Relaxed surfaces of Hf2ZrP (P42/n)

Miller indices refer to the conventional cell with roughly a = 10.7 Å, c = 5.3 Å. A slab's termination, or an adsorbate's site, needn't be the most stable one. Unless it was free, the lattice is the bulk crystal's, which may come from another functional.

A (110) slab (16 Hf, 8 P and 8 Zr atoms), relaxed in RPBE:
32
Lattice="5.3719 0 0 0 15.3135 0 0 0 21.0596" pbc="T T F"
Zr 2.764 1.311 7.707
Hf 4.113 4.156 7.691
Zr 2.608 8.967 7.707
Hf 1.258 11.813 7.691
P 0.098 1.874 7.935
P 5.274 9.53 7.935
Zr 0.153 6.845 8.082
Zr 5.219 14.501 8.082
P 2.838 6.379 8.515
P 2.534 14.036 8.515
Hf 1.462 3.963 9.04
Hf 3.909 11.62 9.04
Hf 1.392 0.774 10.268
Hf 3.98 8.43 10.268
Hf 4.129 2.373 10.369
Hf 1.243 10.03 10.369
Hf 4.129 5.283 10.691
Hf 1.243 12.94 10.691
Hf 1.392 6.883 10.792
Hf 3.98 14.54 10.792
Hf 1.462 3.694 12.019
Hf 3.909 11.351 12.019
P 2.838 1.278 12.545
P 2.534 8.935 12.545
Zr 0.153 0.812 12.978
Zr 5.219 8.469 12.978
P 0.098 5.783 13.125
P 5.274 13.44 13.125
Hf 4.113 3.501 13.369
Zr 2.764 6.346 13.353
Hf 1.258 11.157 13.369
Zr 2.608 14.003 13.353

A (110) slab with H added as an adsorbate (1 H, 16 Hf, 8 P and 8 Zr atoms), relaxed in RPBE with the first 16 atoms held:
33
Lattice="5.3719 0 0 0 15.3135 0 0 0 21.0596" pbc="T T F"
Hf 4.113 4.156 6.441
Hf 1.258 11.813 6.441
Zr 2.764 1.311 6.457
Zr 2.608 8.967 6.457
P 0.098 1.874 6.685
P 5.274 9.53 6.685
Zr 0.153 6.845 6.832
Zr 5.219 14.501 6.832
P 2.838 6.379 7.265
P 2.534 14.036 7.265
Hf 1.462 3.963 7.79
Hf 3.909 11.62 7.79
Hf 1.392 0.774 9.018
Hf 3.98 8.43 9.018
Hf 4.129 2.373 9.119
Hf 1.243 10.03 9.119
Hf 4.115 5.28 9.442
Hf 1.23 12.936 9.435
Hf 1.398 6.88 9.545
Hf 3.985 14.544 9.545
Hf 1.508 3.706 10.754
Hf 3.91 11.352 10.764
P 2.811 1.28 11.24
P 2.533 8.935 11.297
Zr 5.221 8.467 11.724
Zr 0.164 0.836 11.88
P 0.094 5.776 11.863
P 5.27 13.452 11.85
Zr 2.755 6.353 12.123
Hf 1.255 11.164 12.114
Zr 2.601 14 12.087
Hf 4.178 3.464 12.162
H 4.816 1.991 13.391

A (110) slab with H added as an adsorbate (1 H, 16 Hf, 8 P and 8 Zr atoms), relaxed in RPBE with the first 16 atoms held:
33
Lattice="5.3719 0 0 0 15.3135 0 0 0 21.0596" pbc="T T F"
Hf 4.113 4.156 6.441
Hf 1.258 11.813 6.441
Zr 2.764 1.311 6.457
Zr 2.608 8.967 6.457
P 0.098 1.874 6.685
P 5.274 9.53 6.685
Zr 0.153 6.845 6.832
Zr 5.219 14.501 6.832
P 2.838 6.379 7.265
P 2.534 14.036 7.265
Hf 1.462 3.963 7.79
Hf 3.909 11.62 7.79
Hf 1.392 0.774 9.018
Hf 3.98 8.43 9.018
Hf 4.129 2.373 9.119
Hf 1.243 10.03 9.119
Hf 1.238 12.937 9.438
Hf 4.113 5.286 9.454
Hf 1.381 6.88 9.542
Hf 3.977 14.537 9.541
Hf 1.423 3.676 10.811
Hf 3.902 11.35 10.761
P 2.873 1.267 11.293
P 2.529 8.939 11.284
Zr 0.189 0.788 11.734
Zr 5.214 8.489 11.736
P 0.074 5.798 11.885
P 5.278 13.427 11.86
Hf 4.082 3.533 12.106
Zr 2.74 6.363 12.115
Hf 1.259 11.144 12.118
Zr 2.618 13.991 12.103
H 0.531 2.73 12.478
